Relaxed structures: TiNiAg

In TiNiAg, one Ni atom in 9 was replaced by Al, Zn or Au. All runs used one cell of 27 atoms, in which the atoms and the lattice relaxed.

TiNiAg (I4mm), relaxed in PBEsol:
{"group": "I4mm", "cell": {"a": 3.156, "c": 8.551}, "sites": [["Ag", "2a", 0, 0, 0.688], ["Ni", "2a", 0, 0, 0.3677], ["Ti", "2a", 0, 0, 0.9999]]}

TiNiAg (I4mm), relaxed in r2SCAN+rVV10:
{"group": "I4mm", "cell": {"a": 3.158, "c": 8.607}, "sites": [["Ag", "2a", 0, 0, 0.6883], ["Ni", "2a", 0, 0, 0.3678], ["Ti", "2a", 0, 0, 0.9995]]}

TiNiAg (I4mm), relaxed in HSE06:
{"group": "I4mm", "cell": {"a": 3.166, "c": 8.675}, "sites": [["Ag", "2a", 0, 0, 0.6879], ["Ni", "2a", 0, 0, 0.3699], ["Ti", "2a", 0, 0, 0.9978]]}

Al substituting for Ni in TiNiAg (I4mm), 1 in 9, relaxed in r2SCAN:
{"group": "I4mm", "cell": {"a": 9.585, "c": 8.635}, "sites": [["Ag", "2a", 0, 0, 0.347], ["Ag", "8c", 0.1667, 0.1667, 0.8549], ["Ag", "8d", 0, 0.3385, 0.3583], ["Al", "2a", 0, 0, 0.0084], ["Ni", "8c", 0.1678, 0.1678, 0.5312], ["Ni", "8d", 0, 0.3247, 0.0386], ["Ti", "2a", 0, 0, 0.6531], ["Ti", "8c", 0.1733, 0.1733, 0.1746], ["Ti", "8d", 0, 0.3344, 0.6654]]}

Al substituting for Ni in TiNiAg (I4mm), 1 in 9, relaxed in PBEsol:
{"group": "I4mm", "cell": {"a": 9.546, "c": 8.533}, "sites": [["Ag", "2a", 0, 0, 0.347], ["Ag", "8c", 0.1665, 0.1665, 0.8549], ["Ag", "8d", 0, 0.3382, 0.3579], ["Al", "2a", 0, 0, 0.0088], ["Ni", "8c", 0.1676, 0.1676, 0.5304], ["Ni", "8d", 0, 0.3259, 0.0376], ["Ti", "2a", 0, 0, 0.6541], ["Ti", "8c", 0.1732, 0.1732, 0.1752], ["Ti", "8d", 0, 0.3343, 0.6666]]}

Al substituting for Ni in TiNiAg (I4mm), 1 in 9, relaxed in r2SCAN+rVV10:
{"group": "I4mm", "cell": {"a": 9.554, "c": 8.589}, "sites": [["Ag", "2a", 0, 0, 0.3471], ["Ag", "8c", 0.1667, 0.1667, 0.8549], ["Ag", "8d", 0, 0.3385, 0.3583], ["Al", "2a", 0, 0, 0.0084], ["Ni", "8c", 0.1677, 0.1677, 0.5306], ["Ni", "8d", 0, 0.325, 0.038], ["Ti", "2a", 0, 0, 0.6534], ["Ti", "8c", 0.1732, 0.1732, 0.1751], ["Ti", "8d", 0, 0.3344, 0.666]]}

Al substituting for Ni in TiNiAg (I4mm), 1 in 9, relaxed in HSE06:
{"group": "I4mm", "cell": {"a": 9.592, "c": 8.627}, "sites": [["Ag", "2a", 0, 0, 0.3456], ["Ag", "8c", 0.1661, 0.1661, 0.8548], ["Ag", "8d", 0, 0.3384, 0.358], ["Al", "2a", 0, 0, 0.0101], ["Ni", "8c", 0.1678, 0.1678, 0.532], ["Ni", "8d", 0, 0.3244, 0.0398], ["Ti", "2a", 0, 0, 0.6507], ["Ti", "8c", 0.1741, 0.1741, 0.1742], ["Ti", "8d", 0, 0.3346, 0.6646]]}

Zn substituting for Ni in TiNiAg (I4mm), 1 in 9, relaxed in r2SCAN:
{"group": "I4mm", "cell": {"a": 9.571, "c": 8.619}, "sites": [["Ag", "2a", 0, 0, 0.3478], ["Ag", "8c", 0.1668, 0.1668, 0.8555], ["Ag", "8d", 0, 0.3361, 0.3572], ["Ni", "8c", 0.1666, 0.1666, 0.5325], ["Ni", "8d", 0, 0.329, 0.0376], ["Ti", "2a", 0, 0, 0.6582], ["Ti", "8c", 0.1724, 0.1724, 0.171], ["Ti", "8d", 0, 0.3339, 0.6665], ["Zn", "2a", 0, 0, 0.0132]]}

Zn substituting for Ni in TiNiAg (I4mm), 1 in 9, relaxed in PBEsol:
{"group": "I4mm", "cell": {"a": 9.531, "c": 8.517}, "sites": [["Ag", "2a", 0, 0, 0.3478], ["Ag", "8c", 0.1667, 0.1667, 0.8553], ["Ag", "8d", 0, 0.336, 0.3568], ["Ni", "8c", 0.1665, 0.1665, 0.5316], ["Ni", "8d", 0, 0.3296, 0.0367], ["Ti", "2a", 0, 0, 0.6593], ["Ti", "8c", 0.1723, 0.1723, 0.1719], ["Ti", "8d", 0, 0.3339, 0.6675], ["Zn", "2a", 0, 0, 0.0139]]}

Zn substituting for Ni in TiNiAg (I4mm), 1 in 9, relaxed in r2SCAN+rVV10:
{"group": "I4mm", "cell": {"a": 9.54, "c": 8.57}, "sites": [["Ag", "2a", 0, 0, 0.3478], ["Ag", "8c", 0.1667, 0.1667, 0.8555], ["Ag", "8d", 0, 0.3362, 0.3573], ["Ni", "8c", 0.1666, 0.1666, 0.5318], ["Ni", "8d", 0, 0.3291, 0.0369], ["Ti", "2a", 0, 0, 0.6586], ["Ti", "8c", 0.1723, 0.1723, 0.1716], ["Ti", "8d", 0, 0.3339, 0.6671], ["Zn", "2a", 0, 0, 0.0133]]}

Zn substituting for Ni in TiNiAg (I4mm), 1 in 9, relaxed in HSE06:
{"group": "I4mm", "cell": {"a": 9.578, "c": 8.621}, "sites": [["Ag", "2a", 0, 0, 0.3464], ["Ag", "8c", 0.1667, 0.1667, 0.8551], ["Ag", "8d", 0, 0.3362, 0.3571], ["Ni", "8c", 0.1664, 0.1664, 0.5337], ["Ni", "8d", 0, 0.3281, 0.039], ["Ti", "2a", 0, 0, 0.6563], ["Ti", "8c", 0.1732, 0.1732, 0.1706], ["Ti", "8d", 0, 0.3341, 0.6656], ["Zn", "2a", 0, 0, 0.0137]]}

Au substituting for Ni in TiNiAg (I4mm), 1 in 9, relaxed in r2SCAN:
{"group": "I4mm", "cell": {"a": 9.607, "c": 8.643}, "sites": [["Ag", "2a", 0, 0, 0.3551], ["Ag", "8c", 0.1739, 0.1739, 0.8537], ["Ag", "8d", 0, 0.3327, 0.3553], ["Au", "2a", 0, 0, 0.0176], ["Ni", "8c", 0.1644, 0.1644, 0.5364], ["Ni", "8d", 0, 0.3345, 0.0355], ["Ti", "2a", 0, 0, 0.6701], ["Ti", "8c", 0.1717, 0.1717, 0.1674], ["Ti", "8d", 0, 0.3342, 0.6661]]}

Au substituting for Ni in TiNiAg (I4mm), 1 in 9, relaxed in PBEsol:
{"group": "I4mm", "cell": {"a": 9.565, "c": 8.542}, "sites": [["Ag", "2a", 0, 0, 0.3547], ["Ag", "8c", 0.1736, 0.1736, 0.8535], ["Ag", "8d", 0, 0.3329, 0.3551], ["Au", "2a", 0, 0, 0.0174], ["Ni", "8c", 0.1644, 0.1644, 0.5355], ["Ni", "8d", 0, 0.334, 0.0347], ["Ti", "2a", 0, 0, 0.6707], ["Ti", "8c", 0.1715, 0.1715, 0.1686], ["Ti", "8d", 0, 0.3342, 0.667]]}

Au substituting for Ni in TiNiAg (I4mm), 1 in 9, relaxed in r2SCAN+rVV10:
{"group": "I4mm", "cell": {"a": 9.576, "c": 8.593}, "sites": [["Ag", "2a", 0, 0, 0.355], ["Ag", "8c", 0.1738, 0.1738, 0.8538], ["Ag", "8d", 0, 0.3328, 0.3554], ["Au", "2a", 0, 0, 0.0175], ["Ni", "8c", 0.1644, 0.1644, 0.5357], ["Ni", "8d", 0, 0.3343, 0.0348], ["Ti", "2a", 0, 0, 0.6705], ["Ti", "8c", 0.1716, 0.1716, 0.1681], ["Ti", "8d", 0, 0.3342, 0.6666]]}

Au substituting for Ni in TiNiAg (I4mm), 1 in 9, relaxed in HSE06:
{"group": "I4mm", "cell": {"a": 9.605, "c": 8.65}, "sites": [["Ag", "2a", 0, 0, 0.3546], ["Ag", "8c", 0.1732, 0.1732, 0.8535], ["Ag", "8d", 0, 0.3332, 0.355], ["Au", "2a", 0, 0, 0.0194], ["Ni", "8c", 0.1649, 0.1649, 0.5373], ["Ni", "8d", 0, 0.3336, 0.0368], ["Ti", "2a", 0, 0, 0.6689], ["Ti", "8c", 0.1722, 0.1722, 0.1671], ["Ti", "8d", 0, 0.3344, 0.6646]]}
